Relaxed structures from a DFT study of interstitial H in amorphous In-Ga-Zn oxide (In:Ga:Zn = 5:1:6)

They can include metastable forms and reference structures, such as a clean host or a free molecule. Learned potentials proposed many of the starting structures, and made any amorphous part.

A periodic cell (Ga6HIn30O90Zn36, charge +1), relaxed in r2SCAN:
163
Lattice="12.7451 0 0 0 12.7451 0 0 0 12.7451" pbc="T T T"
O 6.183 1.585 0.006
H 1.425 2.742 0.082
O 6.814 4.505 0.168
Ga 2.988 5.153 0.183
O 9.023 12.523 0.172
O 10.571 6.281 0.305
O 1.153 11.556 0.279
O 3.751 3.485 0.541
O 4.148 6.5 0.549
O 4.791 11.007 0.495
O 9.382 8.919 0.599
O 1.283 2.063 0.761
Zn 11.329 9.195 0.786
Zn 8.62 4 0.853
O 1.387 5.651 1.019
Zn 12.319 12.471 1.023
Zn 2.997 11.611 1.097
Zn 12.234 2.964 1.188
Zn 8.976 10.855 1.253
In 5.806 3.105 1.442
O 10.989 11.057 1.351
O 2.586 9.486 1.521
In 9.151 7.007 1.657
O 7.114 7.085 1.737
Zn 3.308 7.63 1.829
In 9.389 1.25 1.858
In 5.682 9.594 1.911
O 11.531 1.26 2.034
O 7.728 2.553 2.147
In 2.704 2.346 2.286
O 9.121 4.964 2.418
O 12.232 8.729 2.5
O 7.664 10.051 2.495
O 2.944 0.018 2.729
O 4.682 2.146 2.902
O 12.239 3.898 2.902
O 2.889 4.314 3.026
O 4.817 8.058 3.117
In 1.108 5.41 3.222
In 1.313 9.449 3.177
O 0.414 11.437 3.163
O 9.1 12.318 3.175
O 5.95 4.625 3.377
Zn 6.233 6.64 3.421
O 2.055 7.337 3.357
In 11.05 11.399 3.455
Zn 10.649 4.935 3.615
O 9.69 7.496 3.612
O 5.272 10.993 3.558
In 4.849 0.29 3.71
O 1.309 1.816 3.912
O 9.693 2.347 3.948
In 7.916 3.683 3.923
Zn 7.318 11.443 3.866
Ga 1.513 12.683 3.906
Ga 11.411 8.083 3.984
Zn 8.455 9.022 4.023
In 11.826 2.117 4.111
O 12.03 6.248 4.118
Ga 4.278 4.384 4.242
O 6.824 0.476 4.548
O 10.372 9.789 4.571
O 11.22 0.17 4.915
Zn 9.165 0.727 4.861
O 7.277 7.506 4.873
In 3.509 7.799 4.871
O 2.47 9.758 4.907
O 9.265 4.843 5.176
O 4.315 5.922 5.343
Zn 4.345 10.542 5.263
O 1.526 4.929 5.431
Zn 8.942 6.7 5.425
O 7.652 10.222 5.498
O 3.869 3.146 5.595
O 12.437 8.415 5.594
O 1.419 12.395 5.695
O 4.328 12.508 5.789
In 1.756 2.863 5.88
O 7.104 3.055 5.91
O 12.456 2.545 6.102
In 0.145 6.378 6.079
Zn 6.62 8.579 6.308
O 4.701 8.938 6.301
Zn 12.345 12.481 6.39
In 6.299 0.696 6.513
O 2.001 7.417 6.559
In 10.796 9.424 6.614
O 8.652 0.286 6.702
Zn 5.488 3.556 6.748
Zn 8.562 4.011 6.781
In 1.374 9.452 6.831
O 9.898 7.574 6.86
Ga 8.176 11.189 6.943
Ga 2.813 12.473 6.892
In 3.059 5.647 7.077
O 12.399 10.626 7.213
O 2.281 1.393 7.588
Zn 11.684 3.472 7.591
O 11.893 5.391 7.556
O 2.782 10.818 7.691
O 6.599 11.689 7.739
O 5.278 1.791 7.893
O 9.746 2.976 7.909
O 9.556 10.54 7.908
O 4.605 4.58 8.085
O 11.858 0.333 8.172
O 1.927 4.184 8.216
In 9.901 0.934 8.272
O 8.301 5.464 8.282
O 6.578 8.471 8.301
Zn 4.546 8.735 8.289
In 10.353 6.316 8.509
In 3.447 2.766 8.741
Zn 0.721 1.274 8.911
O 3.554 7.101 8.852
O 0.9 9.018 9.115
Zn 12.357 11.32 9.084
O 12.254 2.825 9.407
In 7.155 6.846 9.391
Zn 8.833 3.884 9.496
Zn 6.029 1.546 9.619
Zn 2.467 10.506 9.648
In 6.427 10.872 9.622
Zn 9.6 9.724 9.694
Zn 4.193 5.457 9.817
O 4.554 10.06 9.818
O 1.294 12.126 9.771
O 10.423 7.914 9.888
In 1.961 7.469 10.148
O 7.534 2.732 10.223
In 0.926 4.225 10.162
O 9.711 0.909 10.329
O 10.228 4.924 10.255
O 4.759 2.895 10.392
Zn 12.116 8.803 10.42
O 2.002 2.253 10.457
O 0.278 6.255 10.457
O 11.188 10.657 10.489
O 5.849 5.787 10.639
O 8.044 10.205 10.646
O 6.401 12.715 10.646
Zn 6.282 3.907 11.14
O 2.693 5.259 11.064
In 11.064 2.57 11.175
Zn 9.793 6.517 11.322
O 7.968 7.131 11.324
O 2.61 9.14 11.287
Zn 10.54 12.184 11.524
In 1.385 0.383 11.604
In 8 1.187 11.699
Zn 3.663 2.238 11.794
Zn 4.445 9.58 11.779
O 12.033 0.728 11.911
Zn 7.892 8.973 12.085
O 12.43 3.889 12.177
O 3.37 0.416 12.315
O 12.616 8.402 12.294
Zn 5.283 12.664 12.348
In 12.538 6.119 12.52
O 5.971 8.734 12.62
O 9.523 2.566 12.682
In 6.177 6.578 12.685
Zn 1.358 9.605 12.713

A periodic cell (Ga6HIn30O90Zn36, charge +1), relaxed in HSE06:
163
Lattice="12.7451 0 0 0 12.7451 0 0 0 12.7451" pbc="T T T"
O 6.209 1.585 0.014
H 1.414 2.733 0.1
O 6.792 4.494 0.178
Ga 2.987 5.141 0.195
O 9.027 12.537 0.172
O 10.595 6.331 0.295
O 1.16 11.562 0.279
O 4.793 11.012 0.489
O 3.751 3.475 0.559
O 4.146 6.485 0.557
O 9.369 8.925 0.6
O 1.287 2.065 0.787
Zn 11.32 9.186 0.803
Zn 8.602 3.991 0.854
O 1.383 5.645 1.026
Zn 12.315 12.472 1.024
Zn 3.001 11.627 1.1
Zn 12.243 2.967 1.211
Zn 8.981 10.86 1.255
In 5.809 3.088 1.447
O 10.989 11.058 1.375
O 2.584 9.482 1.522
In 9.161 7.004 1.651
O 7.136 7.053 1.714
Zn 3.318 7.63 1.836
In 9.389 1.252 1.869
In 5.673 9.617 1.912
O 11.519 1.264 2.042
O 7.734 2.557 2.159
In 2.709 2.348 2.297
O 9.14 4.966 2.4
O 12.252 8.726 2.504
O 7.649 10.063 2.49
O 2.945 0.016 2.748
O 4.682 2.119 2.881
O 12.25 3.895 2.925
O 2.877 4.304 3.042
O 4.822 8.075 3.114
In 1.113 5.413 3.228
In 1.321 9.45 3.169
O 0.411 11.429 3.178
O 9.095 12.329 3.185
O 5.942 4.627 3.38
Zn 6.242 6.649 3.399
O 2.065 7.331 3.361
In 11.047 11.409 3.463
Zn 10.656 4.935 3.613
O 9.707 7.51 3.592
O 5.265 11.009 3.554
In 4.84 0.293 3.73
O 1.306 1.814 3.908
In 7.921 3.697 3.921
Zn 7.312 11.447 3.873
Ga 1.503 12.684 3.903
O 9.696 2.352 3.955
Ga 11.424 8.083 3.979
Zn 8.458 9.03 4.012
In 11.82 2.119 4.119
O 12.046 6.25 4.116
Ga 4.274 4.399 4.245
O 6.801 0.469 4.584
O 10.386 9.794 4.566
O 11.225 0.177 4.91
Zn 9.163 0.738 4.873
O 7.292 7.512 4.852
In 3.502 7.793 4.874
O 2.456 9.742 4.903
O 9.272 4.853 5.157
Zn 4.328 10.532 5.25
O 1.527 4.929 5.448
O 4.292 5.924 5.352
Zn 8.956 6.71 5.408
O 7.657 10.229 5.498
O 3.858 3.144 5.579
O 12.435 8.405 5.595
O 1.418 12.411 5.691
O 4.316 12.496 5.799
In 1.757 2.861 5.854
O 7.111 3.104 5.886
O 12.467 2.566 6.095
In 0.146 6.378 6.074
Zn 6.614 8.564 6.292
O 4.694 8.931 6.289
Zn 12.344 12.471 6.385
In 6.269 0.64 6.535
O 1.994 7.414 6.567
In 10.801 9.412 6.599
O 8.667 0.282 6.724
Zn 5.481 3.54 6.732
Zn 8.57 4.024 6.768
In 1.368 9.445 6.824
O 9.909 7.572 6.851
Ga 8.194 11.187 6.94
Ga 2.797 12.474 6.893
In 3.043 5.639 7.081
O 12.398 10.614 7.196
O 11.887 5.416 7.547
O 2.29 1.402 7.584
Zn 11.703 3.493 7.599
O 2.758 10.818 7.681
O 6.619 11.668 7.75
O 5.295 1.786 7.886
O 9.756 2.985 7.899
O 9.56 10.507 7.885
O 4.585 4.566 8.076
O 11.858 0.34 8.164
In 9.918 0.961 8.27
O 1.93 4.193 8.25
O 8.305 5.466 8.278
O 6.566 8.386 8.275
Zn 4.571 8.703 8.29
In 10.345 6.325 8.5
In 3.445 2.769 8.734
Zn 0.723 1.283 8.914
O 3.53 7.091 8.861
O 0.885 9.026 9.115
Zn 12.359 11.321 9.067
O 12.253 2.837 9.427
In 7.15 6.81 9.397
Zn 8.85 3.888 9.487
Zn 6.045 1.572 9.622
Zn 2.466 10.505 9.636
In 6.42 10.905 9.64
Zn 9.587 9.725 9.681
Zn 4.174 5.452 9.817
O 4.575 10.055 9.81
O 1.291 12.126 9.772
O 10.424 7.918 9.873
In 1.944 7.49 10.127
O 7.543 2.749 10.24
In 0.937 4.218 10.184
O 10.226 4.955 10.238
O 9.718 0.935 10.321
O 4.744 2.879 10.383
Zn 12.097 8.821 10.433
O 1.99 2.236 10.456
O 0.317 6.25 10.488
O 11.173 10.671 10.468
O 5.834 5.78 10.642
O 8.014 10.168 10.624
O 6.414 12.732 10.647
Zn 6.263 3.9 11.149
O 2.7 5.199 11.085
In 11.088 2.553 11.197
Zn 9.798 6.535 11.314
O 7.954 7.11 11.318
O 2.612 9.139 11.269
Zn 10.536 12.199 11.508
In 1.392 0.366 11.599
In 8.014 1.206 11.705
Zn 3.629 2.257 11.791
Zn 4.449 9.576 11.775
O 12.046 0.72 11.911
Zn 7.874 8.949 12.081
O 12.426 3.885 12.19
O 3.368 0.424 12.307
O 12.618 8.419 12.296
Zn 5.281 12.684 12.346
In 12.55 6.124 12.527
O 5.956 8.721 12.643
O 9.532 2.566 12.683
In 6.166 6.567 12.688
Zn 1.371 9.607 12.707

A periodic cell (Ga6HIn30O90Zn36, net moment 1 μB), relaxed in r2SCAN:
163
Lattice="12.7451 0 0 0 12.7451 0 0 0 12.7451" pbc="T T T"
O 6.811 4.552 0.183
Ga 2.956 5.169 0.173
O 8.986 12.551 0.173
O 10.535 6.297 0.292
O 1.157 11.544 0.251
O 3.755 3.53 0.528
O 4.133 6.509 0.546
O 4.748 10.969 0.482
O 9.373 8.95 0.586
O 1.272 1.76 0.818
Zn 8.613 4.019 0.847
Zn 11.324 9.251 0.772
O 1.37 5.704 1.008
Zn 12.489 2.907 1.117
Zn 2.967 11.618 1.079
Zn 12.412 12.552 1.08
Zn 8.97 10.885 1.252
O 10.996 11.115 1.315
H 6.065 0.085 1.411
In 5.769 3.198 1.487
O 2.559 9.471 1.51
In 9.131 7.038 1.649
O 7.092 7.117 1.736
In 9.378 1.279 1.847
Zn 3.279 7.632 1.823
In 5.684 9.587 1.914
O 11.492 1.275 2.054
O 7.7 2.57 2.146
In 2.654 2.316 2.197
O 9.102 4.987 2.412
O 12.21 8.761 2.494
O 7.668 10.056 2.491
O 12.264 3.897 2.84
O 2.972 12.681 2.759
O 4.623 2.168 2.891
O 2.853 4.29 3.008
O 4.793 8.06 3.112
O 0.407 11.46 3.148
In 1.095 5.412 3.204
In 1.299 9.467 3.17
O 9.083 12.336 3.17
O 5.92 4.633 3.363
Zn 6.208 6.65 3.418
O 2.03 7.345 3.361
In 11.041 11.43 3.43
In 4.888 0.284 3.625
Zn 10.658 4.921 3.564
O 9.676 7.521 3.603
O 5.293 10.968 3.571
O 1.317 1.806 3.932
In 7.914 3.694 3.921
Zn 7.323 11.455 3.863
Ga 1.53 12.683 3.908
O 9.681 2.369 3.952
Ga 11.398 8.097 3.974
Zn 8.449 9.045 4.031
In 11.827 2.126 4.072
O 12.01 6.252 4.098
Ga 4.234 4.373 4.228
O 6.815 0.488 4.554
O 10.364 9.818 4.56
O 11.208 0.181 4.915
Zn 9.164 0.742 4.864
O 7.263 7.518 4.862
In 3.486 7.81 4.87
O 2.451 9.765 4.908
O 9.263 4.859 5.161
Zn 4.327 10.558 5.249
O 4.291 5.927 5.319
O 1.516 4.939 5.424
Zn 8.934 6.711 5.407
O 7.636 10.237 5.511
O 3.853 3.165 5.611
O 12.416 8.424 5.586
O 1.403 12.366 5.693
O 4.314 12.519 5.768
In 1.736 2.864 5.856
O 7.092 3.08 5.898
O 12.428 2.582 6.072
In 0.13 6.385 6.061
Zn 6.601 8.583 6.302
O 4.68 8.954 6.298
Zn 12.334 12.487 6.388
In 6.253 0.696 6.508
O 1.981 7.43 6.56
In 10.781 9.447 6.605
O 8.638 0.299 6.702
Zn 5.483 3.568 6.747
Zn 8.563 4.02 6.766
O 9.87 7.601 6.846
In 1.362 9.47 6.846
Ga 2.802 12.488 6.878
Ga 8.154 11.209 6.957
In 3.043 5.655 7.068
O 12.384 10.634 7.233
O 11.856 5.408 7.526
O 2.258 1.407 7.566
Zn 11.682 3.482 7.591
O 2.754 10.85 7.715
O 6.587 11.717 7.772
O 5.264 1.796 7.908
O 9.735 2.987 7.903
O 9.544 10.561 7.904
O 4.596 4.598 8.071
O 11.862 0.349 8.168
O 1.909 4.22 8.227
In 9.902 0.945 8.265
O 8.28 5.47 8.255
O 6.556 8.445 8.282
Zn 4.541 8.748 8.292
In 10.326 6.336 8.491
In 3.421 2.784 8.719
O 3.551 7.108 8.846
Zn 0.725 1.272 8.955
O 0.89 9.033 9.114
Zn 12.363 11.354 9.114
O 12.231 2.837 9.406
In 7.126 6.83 9.379
Zn 8.811 3.893 9.485
Zn 5.959 1.553 9.668
Zn 9.586 9.754 9.691
Zn 2.443 10.558 9.68
In 6.391 10.943 9.673
Zn 4.181 5.448 9.814
O 4.543 10.074 9.813
O 10.402 7.938 9.87
O 1.274 12.172 9.854
In 1.95 7.47 10.132
O 7.502 2.747 10.202
In 0.909 4.226 10.193
O 10.191 4.96 10.232
O 9.701 0.906 10.316
O 1.997 2.27 10.406
O 4.709 2.94 10.39
O 0.254 6.277 10.443
Zn 12.101 8.811 10.408
O 11.174 10.669 10.495
O 5.836 5.777 10.643
O 8.027 10.238 10.638
O 6.359 0.003 10.737
O 2.672 5.295 11.056
In 11.057 2.579 11.19
Zn 6.251 3.882 11.187
Zn 9.77 6.546 11.306
O 7.944 7.158 11.305
O 2.597 9.139 11.275
Zn 10.553 12.192 11.568
In 1.391 0.504 11.708
In 8.01 1.208 11.664
Zn 3.588 2.282 11.8
Zn 4.426 9.579 11.765
O 11.994 0.756 11.913
O 12.419 3.929 12.14
Zn 7.884 8.996 12.069
O 3.451 0.424 12.282
O 12.588 8.414 12.286
In 12.506 6.131 12.508
O 5.964 8.75 12.606
Zn 5.339 12.741 12.583
O 6.165 1.778 12.663
O 9.478 2.587 12.652
In 6.159 6.6 12.672
Zn 1.339 9.612 12.694

A periodic cell (Ga6HIn30O90Zn36, net moment 1 μB), relaxed in HSE06:
163
Lattice="12.7451 0 0 0 12.7451 0 0 0 12.7451" pbc="T T T"
O 6.324 1.395 0.223
O 6.755 4.499 0.153
Ga 2.947 5.186 0.168
O 9.018 12.533 0.173
O 10.553 6.327 0.292
O 1.164 11.55 0.273
O 3.786 3.567 0.53
O 4.757 10.992 0.512
O 4.139 6.502 0.564
O 9.353 8.93 0.615
O 1.351 1.843 0.757
Zn 8.558 3.969 0.827
Zn 11.307 9.202 0.802
O 1.364 5.697 1.011
H 6.754 1.322 1.09
Zn 12.524 2.908 1.106
Zn 2.974 11.626 1.11
Zn 12.386 12.499 1.086
Zn 8.977 10.869 1.268
O 10.996 11.078 1.357
O 2.551 9.465 1.531
In 5.677 3.399 1.579
In 9.13 6.998 1.647
O 7.103 7.018 1.722
In 9.435 1.28 1.839
Zn 3.291 7.634 1.845
In 5.655 9.625 1.931
O 11.54 1.266 2.047
O 7.624 2.537 2.132
In 2.651 2.295 2.229
O 9.095 4.933 2.384
O 12.226 8.725 2.507
O 7.638 10.064 2.497
O 4.639 2.071 2.765
O 12.281 3.882 2.838
O 2.949 12.671 2.8
O 2.856 4.275 3.012
O 4.795 8.085 3.131
In 1.094 5.401 3.2
In 1.295 9.445 3.18
O 0.393 11.426 3.188
O 9.082 12.343 3.157
O 5.868 4.646 3.389
Zn 6.215 6.686 3.423
O 2.045 7.321 3.379
Zn 10.655 4.891 3.546
In 11.031 11.407 3.451
O 9.675 7.502 3.587
O 5.271 11.011 3.57
In 4.819 0.304 3.734
O 1.319 1.793 3.941
O 9.687 2.352 3.886
In 7.916 3.659 3.914
Zn 7.301 11.463 3.874
Ga 1.5 12.665 3.928
Ga 11.397 8.064 3.972
Zn 8.445 9.039 4.022
In 11.845 2.122 4.063
O 12.012 6.222 4.094
Ga 4.179 4.429 4.278
O 6.778 0.497 4.56
O 10.357 9.796 4.56
Zn 9.188 0.738 4.845
O 11.219 0.184 4.895
O 7.27 7.52 4.871
In 3.471 7.809 4.893
O 2.432 9.746 4.919
O 9.252 4.834 5.133
Zn 4.311 10.548 5.247
O 1.528 4.928 5.431
O 4.269 5.94 5.378
Zn 8.941 6.692 5.392
O 7.635 10.246 5.502
O 3.844 3.139 5.577
O 12.398 8.388 5.582
O 1.406 12.38 5.713
O 4.309 12.505 5.813
In 1.731 2.856 5.871
O 7.078 3.105 5.875
O 12.424 2.602 6.055
In 0.126 6.363 6.053
Zn 6.601 8.596 6.306
O 4.677 8.95 6.297
Zn 12.326 12.457 6.377
In 6.273 0.686 6.521
O 1.959 7.423 6.57
In 10.776 9.406 6.595
O 8.665 0.299 6.685
Zn 5.448 3.555 6.737
Zn 8.542 4.035 6.759
O 9.858 7.576 6.848
In 1.352 9.455 6.855
Ga 8.182 11.214 6.934
Ga 2.791 12.486 6.909
In 3.01 5.657 7.107
O 12.373 10.605 7.203
O 11.853 5.42 7.528
O 2.273 1.416 7.584
Zn 11.675 3.494 7.589
O 2.738 10.839 7.723
O 6.625 11.724 7.764
O 5.27 1.809 7.885
O 9.718 2.989 7.893
O 9.543 10.521 7.878
O 4.562 4.572 8.1
O 11.867 0.339 8.15
In 9.928 0.962 8.239
O 1.901 4.214 8.247
O 8.26 5.465 8.268
O 6.554 8.46 8.298
Zn 4.54 8.758 8.3
In 10.316 6.326 8.493
In 3.418 2.785 8.767
O 3.514 7.133 8.848
Zn 0.717 1.276 8.952
O 0.868 9.054 9.123
Zn 12.37 11.335 9.086
O 12.22 2.837 9.409
In 7.141 6.846 9.381
Zn 8.809 3.881 9.478
Zn 6.004 1.576 9.615
In 6.423 10.901 9.626
Zn 9.579 9.747 9.676
Zn 2.439 10.566 9.688
Zn 4.15 5.505 9.81
O 4.564 10.098 9.835
O 10.389 7.925 9.864
O 1.262 12.177 9.858
In 1.92 7.506 10.126
In 0.892 4.233 10.193
O 10.178 4.96 10.229
O 9.731 0.909 10.287
O 7.506 2.741 10.273
O 1.974 2.282 10.41
Zn 12.074 8.812 10.428
O 4.721 2.838 10.453
O 0.274 6.281 10.465
O 11.169 10.666 10.469
O 5.816 5.813 10.627
O 8.021 10.22 10.642
O 6.407 0.008 10.666
Zn 6.209 3.937 11.114
O 2.671 5.261 11.062
In 11.071 2.571 11.199
Zn 9.768 6.541 11.306
O 7.929 7.14 11.316
O 2.6 9.144 11.273
Zn 10.575 12.182 11.542
In 8.07 1.144 11.616
In 1.368 0.481 11.708
Zn 3.462 2.321 11.835
Zn 4.431 9.574 11.786
O 11.997 0.752 11.93
O 12.404 3.936 12.13
Zn 7.876 8.981 12.082
O 3.418 0.432 12.251
O 12.591 8.421 12.295
Zn 5.239 12.605 12.281
In 12.512 6.135 12.513
O 9.475 2.544 12.662
In 6.15 6.604 12.666
O 5.958 8.745 12.65
Zn 1.349 9.609 12.705

A periodic cell (Ga6HIn30O90Zn36, charge -1), relaxed in r2SCAN:
163
Lattice="12.7451 0 0 0 12.7451 0 0 0 12.7451" pbc="T T T"
O 6.84 4.595 0.209
Ga 2.949 5.168 0.17
O 1.171 11.539 0.239
O 8.974 12.564 0.179
O 10.525 6.292 0.291
O 3.734 3.526 0.52
O 4.131 6.503 0.545
O 4.747 10.953 0.463
O 9.378 8.962 0.584
Zn 8.626 4.03 0.847
Zn 11.324 9.274 0.769
O 1.25 1.726 0.862
O 1.365 5.711 1.005
Zn 12.482 2.902 1.134
Zn 2.984 11.617 1.061
Zn 12.458 12.569 1.112
Zn 8.966 10.904 1.276
O 11.004 11.138 1.312
In 5.772 3.213 1.471
O 2.548 9.46 1.504
H 6.054 0.083 1.622
O 7.095 7.144 1.739
In 9.13 7.05 1.65
Zn 3.273 7.627 1.82
In 9.365 1.276 1.86
In 5.685 9.587 1.902
O 11.477 1.274 2.067
O 7.697 2.577 2.14
In 2.666 2.306 2.207
O 9.117 4.998 2.415
O 12.202 8.791 2.501
O 7.677 10.039 2.498
O 3.033 12.699 2.742
O 12.264 3.892 2.856
O 4.627 2.267 2.955
O 2.841 4.29 3.003
O 4.785 8.054 3.1
O 0.436 11.496 3.132
In 5.124 0.259 3.211
In 1.1 5.414 3.207
In 1.299 9.48 3.162
O 9.078 12.321 3.17
O 5.932 4.66 3.339
Zn 6.199 6.659 3.415
O 2.023 7.351 3.36
In 11.055 11.449 3.431
Zn 10.675 4.93 3.575
O 9.685 7.525 3.605
O 5.307 10.917 3.595
O 1.324 1.792 3.938
In 7.926 3.732 3.904
Zn 7.331 11.406 3.904
Ga 1.609 12.677 3.918
O 9.664 2.361 3.958
Ga 11.404 8.112 3.982
Zn 8.455 9.033 4.034
In 11.814 2.109 4.083
O 12.025 6.272 4.089
Ga 4.255 4.326 4.199
O 6.826 0.455 4.585
O 10.381 9.827 4.56
O 11.182 0.181 4.926
Zn 9.09 0.751 4.872
O 7.263 7.517 4.866
In 3.489 7.81 4.863
O 2.426 9.757 4.911
O 9.32 4.875 5.155
Zn 4.292 10.577 5.216
O 4.285 5.915 5.279
O 1.5 4.927 5.421
Zn 8.934 6.712 5.413
O 7.671 10.218 5.542
O 3.837 3.195 5.643
O 12.408 8.421 5.609
O 1.375 12.345 5.694
In 1.735 2.848 5.841
O 7.113 3.18 5.844
O 4.236 12.459 5.811
O 12.427 2.577 6.075
In 0.132 6.379 6.063
Zn 6.588 8.591 6.301
O 4.668 8.962 6.29
Zn 12.313 12.483 6.39
In 6.071 0.566 6.47
O 1.985 7.412 6.558
In 10.766 9.457 6.612
O 8.654 0.288 6.725
Zn 5.513 3.561 6.731
Zn 8.59 4.03 6.749
O 9.866 7.608 6.85
In 1.338 9.443 6.853
Ga 2.751 12.447 6.908
In 3.061 5.63 7.035
Ga 8.16 11.224 6.981
O 12.37 10.633 7.252
O 11.856 5.412 7.532
O 2.236 1.389 7.571
Zn 11.691 3.486 7.593
O 2.702 10.812 7.749
O 6.568 11.679 7.777
O 5.275 1.799 7.879
O 9.748 2.997 7.897
O 9.539 10.552 7.931
O 4.613 4.595 8.048
O 11.856 0.355 8.176
O 1.914 4.219 8.227
O 8.291 5.481 8.245
In 9.892 0.957 8.275
O 6.543 8.421 8.278
Zn 4.534 8.744 8.286
In 10.327 6.348 8.494
In 3.422 2.774 8.682
O 3.565 7.089 8.843
Zn 0.719 1.271 8.967
O 0.874 8.991 9.113
Zn 12.345 11.367 9.127
O 12.231 2.843 9.412
In 7.104 6.806 9.378
Zn 8.818 3.91 9.473
Zn 5.983 1.576 9.638
Zn 9.586 9.756 9.716
Zn 2.414 10.531 9.701
In 6.38 10.948 9.698
Zn 4.2 5.41 9.805
O 4.538 10.069 9.812
O 10.406 7.943 9.878
O 1.267 12.167 9.87
In 1.961 7.44 10.123
O 7.519 2.754 10.167
In 0.922 4.217 10.198
O 10.196 4.97 10.232
O 9.707 0.914 10.329
O 4.7 2.96 10.337
O 1.997 2.263 10.407
O 0.253 6.262 10.449
Zn 12.107 8.807 10.413
O 11.175 10.673 10.519
O 6.368 0.025 10.725
O 5.847 5.735 10.655
O 8.025 10.252 10.652
O 2.678 5.298 11.05
In 11.061 2.576 11.195
Zn 6.261 3.815 11.249
Zn 9.761 6.55 11.305
O 7.943 7.169 11.29
O 2.588 9.119 11.265
Zn 10.556 12.2 11.6
In 1.401 0.518 11.718
In 8.002 1.237 11.67
Zn 3.641 2.282 11.777
Zn 4.415 9.594 11.774
O 12.002 0.763 11.922
Zn 7.88 8.999 12.075
O 12.424 3.921 12.154
O 3.454 0.449 12.315
O 12.579 8.411 12.294
In 12.498 6.127 12.507
Zn 5.36 0.038 12.59
O 6.148 1.909 12.559
O 5.966 8.738 12.591
O 9.487 2.597 12.656
In 6.16 6.603 12.669
Zn 1.339 9.606 12.689

A periodic cell (Ga6HIn30O90Zn36, charge -1), relaxed in HSE06:
163
Lattice="12.7451 0 0 0 12.7451 0 0 0 12.7451" pbc="T T T"
O 6.819 4.584 0.207
Ga 2.95 5.166 0.173
O 1.173 11.546 0.242
O 8.978 12.58 0.18
O 10.548 6.338 0.286
O 3.739 3.529 0.526
O 4.129 6.498 0.548
O 4.752 10.967 0.462
O 9.366 8.967 0.593
Zn 8.607 4.023 0.847
Zn 11.314 9.261 0.791
O 1.271 1.74 0.86
O 1.362 5.702 1.007
Zn 12.497 2.902 1.142
Zn 2.986 11.639 1.06
Zn 12.443 12.561 1.11
Zn 8.968 10.914 1.285
O 11 11.133 1.344
In 5.776 3.202 1.47
O 2.55 9.458 1.507
H 6.115 0.069 1.649
In 9.142 7.047 1.648
O 7.118 7.107 1.719
Zn 3.286 7.628 1.828
In 9.368 1.277 1.869
In 5.671 9.616 1.911
O 11.473 1.282 2.065
O 7.707 2.585 2.147
In 2.671 2.309 2.213
O 9.135 4.999 2.398
O 12.222 8.789 2.513
O 7.66 10.052 2.499
O 3.042 12.697 2.755
O 4.628 2.251 2.926
O 12.28 3.888 2.869
O 2.832 4.281 3.015
O 4.792 8.069 3.1
O 0.441 11.489 3.143
In 5.141 0.259 3.18
In 1.107 5.415 3.21
In 1.309 9.479 3.156
O 9.079 12.333 3.182
O 5.922 4.662 3.336
Zn 6.21 6.668 3.397
O 2.034 7.342 3.363
In 11.058 11.45 3.442
Zn 10.686 4.925 3.569
O 9.701 7.539 3.589
O 5.294 10.927 3.597
O 1.327 1.787 3.933
In 7.935 3.746 3.898
Zn 7.323 11.413 3.915
Ga 1.609 12.675 3.916
O 9.673 2.366 3.955
Ga 11.417 8.109 3.983
Zn 8.456 9.04 4.025
In 11.818 2.109 4.079
O 12.041 6.27 4.086
Ga 4.251 4.343 4.198
O 6.789 0.448 4.619
O 10.395 9.83 4.563
O 11.201 0.188 4.908
Zn 9.107 0.76 4.878
O 7.278 7.523 4.851
In 3.483 7.801 4.867
O 2.405 9.733 4.914
O 9.332 4.882 5.135
Zn 4.266 10.563 5.204
O 4.261 5.915 5.29
O 1.501 4.922 5.436
Zn 8.948 6.719 5.397
O 7.674 10.228 5.543
O 3.829 3.189 5.621
O 12.4 8.402 5.617
O 1.37 12.358 5.69
In 1.738 2.842 5.816
O 7.116 3.248 5.822
O 4.202 12.418 5.855
O 12.439 2.595 6.062
In 0.13 6.37 6.058
Zn 6.584 8.584 6.288
O 4.662 8.951 6.28
Zn 12.306 12.469 6.385
In 6.008 0.51 6.481
O 1.973 7.402 6.564
In 10.765 9.439 6.605
O 8.72 0.275 6.732
Zn 5.501 3.545 6.715
Zn 8.598 4.05 6.737
O 9.877 7.598 6.846
In 1.324 9.423 6.857
Ga 2.715 12.435 6.928
In 3.041 5.62 7.038
Ga 8.185 11.235 6.97
O 12.363 10.617 7.239
O 11.853 5.431 7.529
O 2.239 1.394 7.576
Zn 11.708 3.502 7.594
O 2.66 10.8 7.756
O 6.606 11.69 7.788
O 5.281 1.796 7.865
O 9.756 3.009 7.887
O 9.532 10.507 7.911
O 4.587 4.58 8.041
O 11.859 0.358 8.167
O 8.294 5.489 8.248
In 9.914 0.987 8.277
O 1.915 4.225 8.257
O 6.533 8.355 8.259
Zn 4.551 8.72 8.29
In 10.324 6.352 8.492
In 3.415 2.776 8.684
O 3.538 7.087 8.849
Zn 0.717 1.279 8.973
O 0.855 8.986 9.122
Zn 12.344 11.367 9.114
O 12.227 2.852 9.427
In 7.106 6.785 9.387
Zn 8.828 3.915 9.463
Zn 6.002 1.596 9.626
Zn 9.573 9.755 9.707
Zn 2.399 10.526 9.703
In 6.384 10.971 9.7
Zn 4.186 5.419 9.797
O 4.565 10.07 9.809
O 10.402 7.942 9.87
O 1.258 12.17 9.879
In 1.946 7.451 10.116
O 7.525 2.771 10.182
In 0.925 4.215 10.213
O 10.19 4.995 10.222
O 9.71 0.943 10.322
O 4.691 2.934 10.332
O 1.985 2.26 10.414
Zn 12.086 8.818 10.429
O 0.278 6.258 10.477
O 11.158 10.685 10.502
O 7.997 10.217 10.638
O 6.391 0.038 10.712
O 5.834 5.737 10.653
O 2.679 5.274 11.061
In 11.076 2.568 11.213
Zn 6.24 3.815 11.245
Zn 9.762 6.564 11.302
O 7.928 7.153 11.291
O 2.593 9.121 11.252
Zn 10.547 12.217 11.579
In 1.399 0.513 11.722
In 8.011 1.257 11.677
Zn 3.609 2.298 11.78
Zn 4.425 9.595 11.77
O 12.008 0.76 11.926
Zn 7.862 8.981 12.081
O 12.417 3.924 12.158
O 3.446 0.453 12.303
O 12.582 8.427 12.302
Zn 5.352 0.044 12.55
In 12.507 6.13 12.514
O 6.165 1.891 12.576
O 5.952 8.729 12.624
O 9.494 2.6 12.654
In 6.152 6.595 12.674
Zn 1.352 9.608 12.686
